Relaxed structures: I4/mmm Ba4Sb2O(001) on Fm-3m SrO(100)

1 cell of Ba4Sb2O(001) on 2 of SrO(100), with [100] along [001]; the film is strained by −1.9% and −1.9% in the plane and +1.4% along its normal. The learned potential PET-MAD placed the film on the substrate, for up to three pairs of terminations. DFT then relaxed up to 6 Å on each side of the interface, with the rest of the substrate held and the rest of the film rigid, and the same atoms of each slab alone.

The interface (12 Ba, 17 O, 6 Sb and 14 Sr atoms), relaxed in r2SCAN+rVV10:
49
Lattice="3.6408 3.6408 0 -3.6408 3.6408 0 0 0 57.6" pbc="T T F"
Sr 0 0 7.286
Sr 0 3.641 7.286
O -1.822 5.457 7.356
O 1.819 5.457 7.356
O -0.001 0.001 9.837
Sr -1.82 1.822 9.835
Sr 1.821 1.822 9.835
O -0.001 3.642 9.837
Sr 0 0 12.417
O -1.82 1.82 12.417
O 1.82 1.82 12.417
Sr 0 3.641 12.417
O 0 0 14.991
Sr -1.82 1.82 14.991
Sr 1.82 1.82 14.991
O 0 3.641 14.991
Sr 0 0 17.566
O -1.82 1.82 17.566
O 1.82 1.82 17.566
Sr 0 3.641 17.566
Sr -1.82 1.819 20.148
Sr -1.82 5.461 20.105
O -3.64 3.641 20.168
O 0 3.64 20.168
O -1.816 5.464 22.451
Sr -0.001 3.639 22.729
Sr 0 7.279 22.728
O 1.821 5.458 22.951
Ba 1.817 5.448 25.617
Sb -1.825 5.443 26.06
O 1.816 5.446 28.516
Ba -0.004 3.623 28.642
Ba -0.007 7.264 28.649
Sb -1.825 5.444 31.251
Ba 1.812 5.444 31.867
Ba -1.829 5.446 34.771
Sb 1.811 5.445 35.388
Ba -0.006 3.625 37.938
O -1.827 5.446 37.941
Ba -0.006 7.264 37.94
Sb 1.815 5.444 40.492
Ba -1.828 5.444 41.108
Ba 1.812 5.446 44.012
Sb -1.83 5.445 44.629
Ba 0.001 3.622 47.305
Ba -0.007 7.264 47.304
O 1.821 5.446 47.702
Sb -1.824 5.441 49.76
Ba 1.819 5.447 50.349

The strained slab of I4/mmm Ba4Sb2O(001) alone (12 Ba, 3 O and 6 Sb atoms), relaxed in r2SCAN+rVV10:
21
Lattice="3.6408 3.6408 0 -3.6408 3.6408 0 0 0 38.4" pbc="T T F"
Ba 1.812 5.444 6.803
Sb -1.829 5.443 7.359
O 1.812 5.444 9.43
Ba -0.008 3.622 9.819
Ba -0.009 7.263 9.821
Sb -1.83 5.443 12.513
Ba 1.808 5.444 13.129
Ba -1.833 5.445 16.033
Sb 1.806 5.444 16.65
Ba -0.011 3.624 19.2
O -1.831 5.445 19.204
Ba -0.01 7.263 19.202
Sb 1.811 5.443 21.755
Ba -1.833 5.444 22.37
Ba 1.808 5.445 25.274
Sb -1.834 5.444 25.891
Ba -0.004 3.622 28.567
Ba -0.012 7.263 28.566
O 1.816 5.445 28.964
Sb -1.828 5.44 31.022
Ba 1.814 5.446 31.611
